Relaxed structures: Fm-3m SrF2(111) on R-3m KLaO2(0001)

3 cells of SrF2(111) on 4 of KLaO2(0001), with [11-2] along [1-210]; the film is strained by +4.7% and +4.7% in the plane and −4.0% along its normal. The learned potential PET-MAD placed the film on the substrate, for up to three pairs of terminations. DFT then relaxed up to 6 Å on each side of the interface, with the rest of the substrate held and the rest of the film rigid, and the same atoms of each slab alone.

The interface (36 F, 12 K, 12 La, 24 O and 18 Sr atoms), relaxed in r2SCAN+rVV10:
102
Lattice="-7.4066 0 0 3.7033 -6.4143 0 0 0 51.2" pbc="T T F"
K -2.017 -3.305 6.588
K -3.869 -0.098 6.588
O -0.113 -4.34 8.151
O -1.964 -1.133 8.151
O -3.646 -4.242 8.345
O -5.497 -1.035 8.345
La 1.856 -5.339 9.289
La 0.004 -2.132 9.289
La -1.868 -5.351 9.53
La -3.72 -2.144 9.53
O 1.79 -3.244 10.585
O -0.061 -0.036 10.585
O 0.042 -6.388 10.665
O -1.809 -3.181 10.665
K -3.703 -4.276 12.491
K 0 -4.276 12.491
K -5.555 -1.069 12.491
K -1.852 -1.069 12.491
O -1.852 -5.345 14.375
O 1.852 -5.345 14.375
O -3.703 -2.138 14.375
O 0 -2.138 14.375
La -1.852 -3.207 15.574
La 1.852 -3.207 15.574
La -3.703 0 15.574
La 0 0 15.574
O -3.703 -4.276 16.772
O 0 -4.276 16.772
O -5.555 -1.069 16.772
O -1.852 -1.069 16.772
K -1.852 -5.345 18.657
K 1.852 -5.345 18.657
K -3.703 -2.138 18.657
K 0 -2.138 18.657
O -1.91 -3.235 20.511
O -3.755 -0.031 20.5
O -3.638 -6.373 20.599
O -5.486 -3.167 20.595
La 0.01 -4.27 21.611
La -1.843 -1.059 21.62
La -3.718 -4.282 21.892
La -5.57 -1.075 21.867
O 1.773 -5.385 22.828
O -0.059 -2.173 22.814
O -1.731 -5.269 23.035
O -3.575 -2.064 23.061
K 0.112 -6.329 24.535
K -1.649 -3.085 24.532
F -0.996 -6.371 27.088
F -1.106 -2.155 27.074
F -4.764 -4.263 27.272
Sr -3.525 -6.391 27.737
Sr 0.207 -4.245 27.85
Sr -3.557 -2.141 27.83
F -2.259 -4.268 28.557
F -6.021 -2.081 28.555
F -2.296 -0.017 28.557
F -3.528 -6.391 30.204
F -3.538 -2.129 30.245
F 0.189 -4.254 30.255
Sr 1.423 -6.4 30.983
Sr -2.3 -4.268 30.984
Sr -6.001 -2.106 30.991
F -1.058 -6.396 31.735
F -4.761 -4.258 31.735
F -1.058 -2.12 31.735
F 1.41 -6.396 33.442
F -2.294 -4.257 33.442
F -5.997 -2.119 33.442
Sr -1.058 -6.395 34.189
Sr -4.762 -4.257 34.189
Sr -1.058 -2.119 34.189
F -3.527 -6.396 34.936
F 0.176 -4.258 34.936
F -3.527 -2.12 34.936
F -1.059 -6.396 36.643
F -4.762 -4.257 36.643
F -1.059 -2.119 36.643
Sr -3.527 -6.395 37.39
Sr 0.176 -4.257 37.39
Sr -3.527 -2.119 37.39
F 1.411 -6.396 38.138
F -2.292 -4.258 38.138
F -5.996 -2.12 38.138
F -3.528 -6.396 39.845
F 0.175 -4.257 39.845
F -3.528 -2.119 39.845
Sr 1.403 -6.395 40.595
Sr -2.3 -4.257 40.595
Sr -6.004 -2.119 40.595
F -1.058 -6.395 41.351
F -4.761 -4.257 41.351
F -1.058 -2.119 41.351
F 1.411 -6.394 43.029
F -2.292 -4.256 43.029
F -5.995 -2.118 43.029
Sr -1.059 -6.397 43.781
Sr -4.762 -4.258 43.781
Sr -1.059 -2.12 43.781
F -3.525 -6.393 44.489
F 0.179 -4.255 44.489
F -3.525 -2.116 44.489

The strained slab of Fm-3m SrF2(111) alone (36 F and 18 Sr atoms), relaxed in r2SCAN+rVV10:
54
Lattice="-7.4066 0 0 3.7033 -6.4143 0 0 0 30.72" pbc="T T F"
F -1.064 -6.391 6.657
F -4.767 -4.253 6.657
F -1.064 -2.115 6.657
Sr -3.533 -6.39 7.367
Sr 0.171 -4.252 7.367
Sr -3.533 -2.114 7.367
F 1.406 -6.39 8.121
F -2.297 -4.252 8.121
F -6 -2.114 8.121
F -3.532 -6.389 9.796
F 0.171 -4.251 9.796
F -3.532 -2.113 9.796
Sr 1.406 -6.388 10.558
Sr -2.298 -4.25 10.558
Sr -6.001 -2.112 10.558
F -1.062 -6.388 11.308
F -4.766 -4.25 11.308
F -1.062 -2.112 11.308
F 1.405 -6.387 13.015
F -2.298 -4.249 13.015
F -6.001 -2.111 13.015
Sr -1.063 -6.387 13.762
Sr -4.766 -4.249 13.762
Sr -1.063 -2.111 13.762
F -3.531 -6.388 14.51
F 0.172 -4.25 14.51
F -3.531 -2.112 14.51
F -1.063 -6.387 16.217
F -4.767 -4.249 16.217
F -1.063 -2.111 16.217
Sr -3.531 -6.387 16.964
Sr 0.172 -4.249 16.964
Sr -3.531 -2.111 16.964
F 1.407 -6.388 17.711
F -2.297 -4.25 17.711
F -6 -2.112 17.711
F -3.532 -6.387 19.418
F 0.171 -4.249 19.418
F -3.532 -2.111 19.418
Sr 1.399 -6.387 20.168
Sr -2.304 -4.249 20.168
Sr -6.008 -2.111 20.168
F -1.062 -6.387 20.924
F -4.765 -4.248 20.924
F -1.062 -2.11 20.924
F 1.407 -6.386 22.602
F -2.296 -4.248 22.602
F -6 -2.11 22.602
Sr -1.063 -6.388 23.354
Sr -4.766 -4.25 23.354
Sr -1.063 -2.112 23.354
F -3.529 -6.384 24.063
F 0.174 -4.246 24.063
F -3.529 -2.108 24.063
